Relaxed structures: F-43m ZnSe(111)A on P4/mmm K2PdCl4(100)

8 cells of ZnSe(111)A on 4 of K2PdCl4(100), with [10-1] along [001]; the film is strained by +1.3% and +0.5% in the plane and −0.5% along its normal. The learned potential PET-MAD placed the film on the substrate, for up to three pairs of terminations. DFT then relaxed up to 6 Å on each side of the interface, with the rest of the substrate held and the rest of the film rigid, and the same atoms of each slab alone.

The interface (48 Cl, 24 K, 12 Pd, 56 Se and 56 Zn atoms), relaxed in r2SCAN+rVV10:
196
Lattice="-8.0222 0 0 0 -14.0085 0 0 0 56" pbc="T T F"
K -2.008 -7.004 6.843
K -2.008 0 6.843
Cl -0.001 -12.352 8.331
Cl -4.009 -12.348 8.332
Cl -4.018 -8.657 8.328
Cl -0.008 -8.661 8.329
Cl -4.009 -5.344 8.332
Cl -0.001 -5.348 8.331
Cl -4.018 -1.653 8.328
Cl -0.008 -1.656 8.329
K -6.017 -10.504 9.946
K -6.017 -3.5 9.946
Pd -4.025 -14.006 9.957
K -2.009 -10.503 10.027
Pd -8.006 -7.004 9.957
Pd -4.025 -7.002 9.957
K -2.009 -3.498 10.027
Pd -8.006 0.001 9.957
Cl -8.007 -12.372 11.602
Cl -4.025 -12.37 11.603
Cl -8.008 -8.642 11.603
Cl -4.026 -8.64 11.602
Cl -8.007 -5.367 11.602
Cl -4.025 -5.366 11.603
Cl -8.008 -1.637 11.603
Cl -4.026 -1.636 11.602
K -6.017 -7.004 13.454
K -2.006 -7.004 13.454
K -6.017 0 13.454
K -2.006 0 13.454
Cl -4.011 -12.371 15.319
Cl 0 -12.371 15.319
Cl -4.011 -8.641 15.319
Cl 0 -8.641 15.319
Cl -4.011 -5.367 15.319
Cl 0 -5.367 15.319
Cl -4.011 -1.637 15.319
Cl 0 -1.637 15.319
K -6.017 -10.506 16.956
K -2.006 -10.506 16.956
Pd -4.011 -7.004 16.956
Pd 0 -7.004 16.956
K -6.017 -3.502 16.956
K -2.006 -3.502 16.956
Pd -4.011 0 16.956
Pd 0 0 16.956
Cl -4.011 -12.371 18.593
Cl 0 -12.371 18.593
Cl -4.011 -8.641 18.593
Cl 0 -8.641 18.593
Cl -4.011 -5.367 18.593
Cl 0 -5.367 18.593
Cl -4.011 -1.637 18.593
Cl 0 -1.637 18.593
K -6.017 -7.004 20.459
K -2.006 -7.004 20.459
K -6.017 0 20.459
K -2.006 0 20.459
Cl -0.002 -12.316 22.25
Cl -4.009 -12.316 22.25
Cl -4.01 -5.344 22.274
Cl -0.001 -5.345 22.275
Cl -8.006 -1.591 22.269
Cl -4.026 -1.591 22.271
Cl -8.008 -8.592 22.376
Cl -4.025 -8.592 22.377
K -2.005 -3.401 23.729
Pd -3.886 -13.939 23.892
Pd -0.123 -13.941 23.89
K -2.005 -10.414 23.89
K -6.016 -10.44 24.02
Pd -3.877 -6.912 23.969
Pd -0.132 -6.913 23.969
K -6.016 -3.426 23.965
Cl -3.858 -12.254 25.469
Cl -0.152 -12.256 25.468
Cl -3.769 -5.173 25.488
Cl -0.24 -5.175 25.489
Cl -3.808 -1.599 25.532
Cl -0.199 -1.6 25.53
Cl -3.873 -8.538 25.666
Cl -0.133 -8.54 25.666
K -6.015 -13.978 26.493
K -6.014 -6.638 26.628
Zn -3.795 -8.685 28.595
Zn -0.205 -8.686 28.597
Zn -2.001 -5.37 28.678
Zn -7.934 -1.654 28.714
Zn -4.09 -1.654 28.711
Se -2.001 -10.178 28.824
Se -6.012 -3.048 28.786
Se -6.011 -9.857 28.886
Se -2.001 -2.917 28.896
Se -3.862 -13.314 28.964
Se -0.14 -13.314 28.965
Se -7.927 -6.371 29.018
Se -4.097 -6.37 29.018
Zn -6.012 -12.288 29.082
Zn -1.999 -9.997 31.274
Zn -6.01 -2.974 31.269
Zn -8.021 -13.465 31.395
Zn -3.999 -13.465 31.394
Zn -6.01 -9.917 31.398
Zn -3.986 -6.462 31.434
Zn -0.012 -6.462 31.435
Zn -1.999 -2.96 31.401
Se -8.012 -11.121 32.18
Se -4.009 -11.121 32.18
Se -1.999 -7.676 32.195
Se -6.01 -7.615 32.209
Se -8.007 -4.115 32.18
Se -4.014 -4.115 32.18
Se -6.01 -0.654 32.18
Se -2 -0.633 32.199
Zn -8.016 -11.142 34.63
Zn -4.005 -11.142 34.63
Zn -6.01 -7.64 34.63
Zn -1.999 -7.64 34.63
Zn -8.016 -4.138 34.63
Zn -4.005 -4.138 34.63
Zn -6.01 -0.636 34.63
Zn -1.999 -0.636 34.63
Se -6.01 -12.315 35.427
Se -1.999 -12.315 35.427
Se -8.016 -8.813 35.427
Se -4.005 -8.813 35.427
Se -6.01 -5.311 35.427
Se -1.999 -5.311 35.427
Se -8.016 -1.809 35.427
Se -4.005 -1.809 35.427
Zn -6.01 -12.31 37.874
Zn -1.999 -12.31 37.874
Zn -8.016 -8.808 37.874
Zn -4.005 -8.808 37.874
Zn -6.01 -5.306 37.874
Zn -1.999 -5.306 37.874
Zn -8.016 -1.803 37.874
Zn -4.005 -1.803 37.874
Se -8.016 -13.483 38.671
Se -4.005 -13.483 38.671
Se -6.01 -9.981 38.671
Se -1.999 -9.981 38.671
Se -8.016 -6.479 38.671
Se -4.005 -6.479 38.671
Se -6.01 -2.976 38.671
Se -1.999 -2.976 38.671
Zn -8.016 -13.477 41.118
Zn -4.005 -13.477 41.118
Zn -6.01 -9.975 41.118
Zn -1.999 -9.975 41.118
Zn -8.016 -6.473 41.118
Zn -4.005 -6.473 41.118
Zn -6.01 -2.971 41.118
Zn -1.999 -2.971 41.118
Se -8.016 -11.148 41.915
Se -4.005 -11.148 41.915
Se -6.01 -7.646 41.915
Se -1.999 -7.646 41.915
Se -8.016 -4.144 41.915
Se -4.005 -4.144 41.915
Se -6.01 -0.642 41.915
Se -1.999 -0.642 41.915
Zn -8.016 -11.142 44.362
Zn -4.005 -11.142 44.362
Zn -6.01 -7.64 44.362
Zn -1.999 -7.64 44.362
Zn -8.016 -4.138 44.362
Zn -4.005 -4.138 44.362
Zn -6.01 -0.636 44.362
Zn -1.999 -0.636 44.362
Se -6.006 -12.319 45.108
Se -2.002 -12.319 45.108
Se -8.016 -8.812 45.11
Se -6.013 -5.315 45.108
Se -1.995 -5.315 45.108
Se -4.005 -1.808 45.11
Se -4.006 -8.816 45.258
Se -8.017 -1.812 45.258
Zn -5.858 -12.402 47.535
Zn -2.136 -12.404 47.535
Zn -8.016 -8.659 47.541
Zn -6.147 -5.4 47.535
Zn -1.847 -5.398 47.535
Zn -4.005 -1.654 47.541
Zn -4.01 -8.814 47.743
Zn -8.021 -1.81 47.743
Se -8.008 -13.418 48.446
Se -1.942 -10.024 48.443
Se -3.997 -6.414 48.446
Se -5.953 -3.02 48.443
Se -6.071 -10.03 48.456
Se -2.059 -3.026 48.456
Se -3.997 -13.499 48.566
Se -8.008 -6.495 48.566
Zn -8.02 -11.164 49.226
Zn -4.009 -4.159 49.226

The strained slab of F-43m ZnSe(111)A alone (56 Se and 56 Zn atoms), relaxed in r2SCAN+rVV10:
112
Lattice="-8.0222 0 0 0 -14.0085 0 0 0 33.6" pbc="T T F"
Zn -6.016 -12.446 6.604
Zn -3.869 -8.696 6.607
Zn -0.139 -8.698 6.607
Zn -2.005 -5.441 6.604
Zn -7.88 -1.692 6.607
Zn -4.15 -1.694 6.607
Se -3.849 -13.367 6.673
Se -0.161 -13.366 6.671
Se -2.004 -10.133 6.667
Se -6.015 -9.954 6.712
Se -7.86 -6.363 6.673
Se -4.172 -6.361 6.671
Se -6.015 -3.129 6.667
Se -2.003 -2.95 6.712
Zn -3.993 -13.459 9.121
Zn 0 -13.46 9.12
Zn -1.997 -9.974 9.118
Zn -8.004 -6.455 9.121
Zn -4.011 -6.455 9.12
Zn -6.008 -2.97 9.118
Zn -6.008 -9.962 9.201
Zn -1.997 -2.958 9.201
Se -1.997 -7.636 9.946
Se -6.008 -0.632 9.946
Se -8.017 -11.139 9.96
Se -3.999 -11.139 9.96
Se -6.008 -7.631 9.96
Se -8.01 -4.135 9.96
Se -4.006 -4.135 9.96
Se -1.997 -0.627 9.96
Zn -8.01 -11.145 12.4
Zn -3.999 -11.145 12.4
Zn -6.004 -7.643 12.4
Zn -1.993 -7.643 12.4
Zn -8.01 -4.14 12.4
Zn -3.999 -4.14 12.4
Zn -6.004 -0.638 12.4
Zn -1.993 -0.638 12.4
Se -6.004 -12.318 13.197
Se -1.993 -12.318 13.197
Se -8.01 -8.816 13.197
Se -3.999 -8.816 13.197
Se -6.004 -5.314 13.197
Se -1.993 -5.314 13.197
Se -8.01 -1.811 13.197
Se -3.999 -1.811 13.197
Zn -6.004 -12.312 15.644
Zn -1.993 -12.312 15.644
Zn -8.01 -8.81 15.644
Zn -3.999 -8.81 15.644
Zn -6.004 -5.308 15.644
Zn -1.993 -5.308 15.644
Zn -8.01 -1.806 15.644
Zn -3.999 -1.806 15.644
Se -8.01 -13.485 16.441
Se -3.999 -13.485 16.441
Se -6.004 -9.983 16.441
Se -1.993 -9.983 16.441
Se -8.01 -6.481 16.441
Se -3.999 -6.481 16.441
Se -6.004 -2.979 16.441
Se -1.993 -2.979 16.441
Zn -8.01 -13.479 18.888
Zn -3.999 -13.479 18.888
Zn -6.004 -9.977 18.888
Zn -1.993 -9.977 18.888
Zn -8.01 -6.475 18.888
Zn -3.999 -6.475 18.888
Zn -6.004 -2.973 18.888
Zn -1.993 -2.973 18.888
Se -8.01 -11.15 19.685
Se -3.999 -11.15 19.685
Se -6.004 -7.648 19.685
Se -1.993 -7.648 19.685
Se -8.01 -4.146 19.685
Se -3.999 -4.146 19.685
Se -6.004 -0.644 19.685
Se -1.993 -0.644 19.685
Zn -8.01 -11.145 22.132
Zn -3.999 -11.145 22.132
Zn -6.004 -7.643 22.132
Zn -1.993 -7.643 22.132
Zn -8.01 -4.14 22.132
Zn -3.999 -4.14 22.132
Zn -6.004 -0.638 22.132
Zn -1.993 -0.638 22.132
Se -6 -12.322 22.877
Se -1.996 -12.322 22.878
Se -8.01 -8.814 22.879
Se -6.007 -5.317 22.878
Se -1.989 -5.317 22.877
Se -3.999 -1.81 22.879
Se -4 -8.818 23.028
Se -8.011 -1.814 23.028
Zn -5.852 -12.405 25.305
Zn -2.13 -12.406 25.304
Zn -8.01 -8.661 25.31
Zn -6.141 -5.402 25.304
Zn -1.841 -5.401 25.305
Zn -3.999 -1.657 25.31
Zn -4.004 -8.816 25.512
Zn -8.015 -1.812 25.512
Se -8.002 -13.42 26.215
Se -6.065 -10.033 26.226
Se -1.936 -10.027 26.212
Se -3.991 -6.416 26.215
Se -5.947 -3.022 26.212
Se -2.054 -3.028 26.226
Se -3.991 -13.501 26.336
Se -8.002 -6.497 26.336
Zn -8.014 -11.166 26.996
Zn -4.003 -4.162 26.996

The interface (48 Cl, 24 K, 12 Pd, 56 Se and 56 Zn atoms), relaxed in r2SCAN+rVV10:
196
Lattice="-8.0222 0 0 0 -14.0085 0 0 0 57.6" pbc="T T F"
K -2.008 -7.004 7.203
K -2.008 0 7.203
Cl -0.001 -12.352 8.691
Cl -4.009 -12.348 8.692
Cl -4.018 -8.657 8.688
Cl -0.008 -8.661 8.689
Cl -4.009 -5.344 8.692
Cl -0.001 -5.348 8.691
Cl -4.018 -1.653 8.688
Cl -0.008 -1.656 8.689
Pd -4.025 -14.006 10.317
K -6.017 -10.504 10.306
Pd -8.006 -7.004 10.317
Pd -4.025 -7.002 10.317
K -6.017 -3.5 10.306
Pd -8.006 0.001 10.317
K -2.009 -10.503 10.387
K -2.009 -3.498 10.387
Cl -8.007 -12.372 11.962
Cl -4.025 -12.37 11.963
Cl -8.008 -8.642 11.963
Cl -4.026 -8.64 11.962
Cl -8.007 -5.367 11.962
Cl -4.025 -5.366 11.963
Cl -8.008 -1.637 11.963
Cl -4.026 -1.636 11.962
K -6.017 -7.004 13.814
K -2.006 -7.004 13.814
K -6.017 0 13.814
K -2.006 0 13.814
Cl -4.011 -12.371 15.679
Cl 0 -12.371 15.679
Cl -4.011 -8.641 15.679
Cl 0 -8.641 15.679
Cl -4.011 -5.367 15.679
Cl 0 -5.367 15.679
Cl -4.011 -1.637 15.679
Cl 0 -1.637 15.679
K -6.017 -10.506 17.316
K -2.006 -10.506 17.316
Pd -4.011 -7.004 17.316
Pd 0 -7.004 17.316
K -6.017 -3.502 17.316
K -2.006 -3.502 17.316
Pd -4.011 0 17.316
Pd 0 0 17.316
Cl -4.011 -12.371 18.953
Cl 0 -12.371 18.953
Cl -4.011 -8.641 18.953
Cl 0 -8.641 18.953
Cl -4.011 -5.367 18.953
Cl 0 -5.367 18.953
Cl -4.011 -1.637 18.953
Cl 0 -1.637 18.953
K -6.017 -7.004 20.819
K -2.006 -7.004 20.819
K -6.017 0 20.819
K -2.006 0 20.819
Cl -8.001 -12.373 22.698
Cl -3.998 -12.366 22.665
Cl -7.996 -8.631 22.702
Cl -4.001 -8.642 22.669
Cl -8.001 -5.369 22.7
Cl -3.997 -5.361 22.662
Cl -7.996 -1.628 22.699
Cl -4.002 -1.637 22.672
K -1.973 -10.496 24.214
K -1.973 -3.491 24.215
Pd -3.859 -14.002 24.301
Pd -0.09 -14.003 24.34
Pd -3.86 -6.997 24.298
Pd -0.092 -6.999 24.343
K -5.985 -10.5 24.401
K -5.985 -3.496 24.4
Cl -3.799 -12.356 25.927
Cl -3.802 -8.632 25.936
Cl -3.801 -5.351 25.924
Cl -3.799 -1.628 25.939
Cl -0.129 -12.355 25.971
Cl -0.12 -8.642 25.979
Cl -0.132 -5.35 25.974
Cl -0.116 -1.638 25.976
K -5.961 -13.971 27.18
K -5.963 -6.967 27.178
Se -5.907 -10.4 28.075
Se -5.905 -3.398 28.073
Zn -7.572 -11.022 29.643
Zn -4.218 -11.004 29.629
Zn -7.571 -4.018 29.642
Zn -4.217 -4.002 29.628
Zn -1.857 -7.299 30.447
Zn -1.857 -0.295 30.446
Se -1.871 -11.949 30.477
Se -1.87 -4.944 30.477
Zn -5.87 -7.641 30.675
Zn -5.869 -0.635 30.675
Se -7.972 -8.719 30.806
Se -3.769 -8.721 30.799
Se -7.971 -1.715 30.805
Se -3.77 -1.717 30.798
Se -5.877 -12.312 30.981
Se -5.877 -5.308 30.98
Zn -1.855 -12.131 33.068
Zn -1.856 -5.127 33.067
Zn -7.889 -8.672 33.261
Zn -3.844 -8.673 33.256
Zn -7.889 -1.667 33.26
Zn -3.844 -1.669 33.256
Zn -5.866 -12.181 33.357
Zn -5.866 -5.177 33.357
Se -7.872 -13.344 34.042
Se -3.861 -13.344 34.042
Se -5.867 -9.842 34.042
Se -1.856 -9.842 34.042
Se -7.872 -6.34 34.042
Se -3.861 -6.34 34.042
Se -5.867 -2.838 34.042
Se -1.856 -2.838 34.042
Zn -7.872 -13.339 36.489
Zn -3.861 -13.339 36.489
Zn -5.867 -9.837 36.489
Zn -1.856 -9.837 36.489
Zn -7.872 -6.334 36.489
Zn -3.861 -6.334 36.489
Zn -5.867 -2.832 36.489
Zn -1.856 -2.832 36.489
Se -7.872 -11.01 37.286
Se -3.861 -11.01 37.286
Se -5.867 -7.508 37.286
Se -1.856 -7.508 37.286
Se -7.872 -4.005 37.286
Se -3.861 -4.005 37.286
Se -5.867 -0.503 37.286
Se -1.856 -0.503 37.286
Zn -7.872 -11.004 39.733
Zn -3.861 -11.004 39.733
Zn -5.867 -7.502 39.733
Zn -1.856 -7.502 39.733
Zn -7.872 -4 39.733
Zn -3.861 -4 39.733
Zn -5.867 -0.498 39.733
Zn -1.856 -0.498 39.733
Se -5.867 -12.177 40.53
Se -1.856 -12.177 40.53
Se -7.872 -8.675 40.53
Se -3.861 -8.675 40.53
Se -5.867 -5.173 40.53
Se -1.856 -5.173 40.53
Se -7.872 -1.671 40.53
Se -3.861 -1.671 40.53
Zn -5.867 -12.171 42.977
Zn -1.856 -12.171 42.977
Zn -7.872 -8.669 42.977
Zn -3.861 -8.669 42.977
Zn -5.867 -5.167 42.977
Zn -1.856 -5.167 42.977
Zn -7.872 -1.665 42.977
Zn -3.861 -1.665 42.977
Se -7.872 -13.344 43.774
Se -3.861 -13.344 43.774
Se -5.867 -9.842 43.774
Se -1.856 -9.842 43.774
Se -7.872 -6.34 43.774
Se -3.861 -6.34 43.774
Se -5.867 -2.838 43.774
Se -1.856 -2.838 43.774
Zn -7.887 -13.356 46.224
Zn -3.84 -13.356 46.224
Zn -5.865 -9.822 46.224
Zn -1.855 -9.844 46.211
Zn -7.851 -6.352 46.224
Zn -3.876 -6.351 46.224
Zn -5.867 -2.839 46.211
Zn -1.854 -2.818 46.224
Se -7.857 -11.026 47.022
Se -3.874 -11.027 47.026
Se -5.863 -7.516 46.998
Se -1.852 -7.501 47.026
Se -7.885 -4.023 47.026
Se -3.846 -4.021 47.022
Se -5.863 -0.496 47.026
Se -1.852 -0.511 46.998
Zn -3.426 -10.77 49.401
Zn -0.273 -10.771 49.4
Zn -1.849 -8.026 49.399
Zn -7.437 -3.766 49.401
Zn -4.285 -3.767 49.4
Zn -5.86 -1.022 49.399
Zn -5.859 -7.517 49.451
Zn -1.847 -0.513 49.451
Se -1.849 -12.232 50.406
Se -7.827 -8.674 50.408
Se -3.89 -8.674 50.411
Se -5.861 -5.228 50.406
Se -7.901 -1.67 50.411
Se -3.816 -1.67 50.408

The strained slab of F-43m ZnSe(111)A alone (56 Se and 56 Zn atoms), relaxed in r2SCAN+rVV10:
112
Lattice="-8.0222 0 0 0 -14.0085 0 0 0 35.84" pbc="T T F"
Se -5.861 -9.832 6.852
Se -5.861 -2.826 6.851
Zn -7.489 -10.873 8.444
Zn -4.231 -10.872 8.443
Zn -7.489 -3.87 8.442
Zn -4.232 -3.869 8.441
Zn -5.859 -7.951 8.495
Zn -5.859 -0.946 8.496
Se -1.849 -11.93 9.096
Se -1.849 -4.922 9.097
Zn -1.848 -7.272 9.155
Zn -1.848 -0.27 9.155
Se -5.859 -12.486 9.338
Se -5.859 -5.482 9.338
Se -7.966 -8.65 9.491
Se -3.752 -8.65 9.491
Se -7.966 -1.649 9.491
Se -3.753 -1.648 9.491
Zn -1.845 -12.129 11.677
Zn -1.845 -5.124 11.677
Zn -5.856 -12.209 11.772
Zn -5.856 -5.205 11.771
Zn -7.86 -8.658 11.902
Zn -3.85 -8.658 11.902
Zn -7.86 -1.654 11.902
Zn -3.851 -1.654 11.902
Se -7.861 -13.34 12.613
Se -3.85 -13.34 12.613
Se -5.855 -9.838 12.613
Se -1.844 -9.838 12.613
Se -7.861 -6.336 12.613
Se -3.85 -6.336 12.613
Se -5.855 -2.834 12.613
Se -1.844 -2.834 12.613
Zn -7.861 -13.335 15.06
Zn -3.85 -13.335 15.06
Zn -5.856 -9.833 15.06
Zn -1.844 -9.833 15.06
Zn -7.861 -6.33 15.06
Zn -3.85 -6.33 15.06
Zn -5.856 -2.828 15.06
Zn -1.844 -2.828 15.06
Se -7.861 -11.006 15.857
Se -3.85 -11.006 15.857
Se -5.855 -7.504 15.857
Se -1.844 -7.504 15.857
Se -7.861 -4.001 15.857
Se -3.85 -4.001 15.857
Se -5.855 -0.499 15.857
Se -1.844 -0.499 15.857
Zn -7.861 -11 18.304
Zn -3.85 -11 18.304
Zn -5.856 -7.498 18.304
Zn -1.844 -7.498 18.304
Zn -7.861 -3.996 18.304
Zn -3.85 -3.996 18.304
Zn -5.856 -0.494 18.304
Zn -1.844 -0.494 18.304
Se -5.855 -12.173 19.101
Se -1.844 -12.173 19.101
Se -7.861 -8.671 19.101
Se -3.85 -8.671 19.101
Se -5.855 -5.169 19.101
Se -1.844 -5.169 19.101
Se -7.861 -1.667 19.101
Se -3.85 -1.667 19.101
Zn -5.856 -12.167 21.548
Zn -1.844 -12.167 21.548
Zn -7.861 -8.665 21.548
Zn -3.85 -8.665 21.548
Zn -5.856 -5.163 21.548
Zn -1.844 -5.163 21.548
Zn -7.861 -1.661 21.548
Zn -3.85 -1.661 21.548
Se -7.861 -13.34 22.345
Se -3.85 -13.34 22.345
Se -5.855 -9.838 22.345
Se -1.844 -9.838 22.345
Se -7.861 -6.336 22.345
Se -3.85 -6.336 22.345
Se -5.855 -2.834 22.345
Se -1.844 -2.834 22.345
Zn -7.876 -13.352 24.795
Zn -3.829 -13.353 24.795
Zn -5.854 -9.819 24.795
Zn -1.844 -9.84 24.782
Zn -7.84 -6.348 24.795
Zn -3.865 -6.348 24.795
Zn -5.855 -2.836 24.782
Zn -1.842 -2.814 24.795
Se -7.846 -11.022 25.593
Se -3.862 -11.023 25.597
Se -5.852 -7.512 25.569
Se -1.841 -7.497 25.598
Se -7.873 -4.019 25.597
Se -3.834 -4.018 25.593
Se -5.852 -0.492 25.598
Se -1.841 -0.507 25.569
Zn -3.414 -10.766 27.972
Zn -0.262 -10.767 27.971
Zn -1.838 -8.022 27.97
Zn -5.847 -7.513 28.022
Zn -7.426 -3.762 27.972
Zn -4.273 -3.763 27.971
Zn -5.849 -1.018 27.97
Zn -1.836 -0.509 28.022
Se -1.838 -12.228 28.977
Se -7.816 -8.67 28.979
Se -3.879 -8.67 28.982
Se -5.849 -5.224 28.977
Se -7.89 -1.666 28.982
Se -3.804 -1.666 28.979
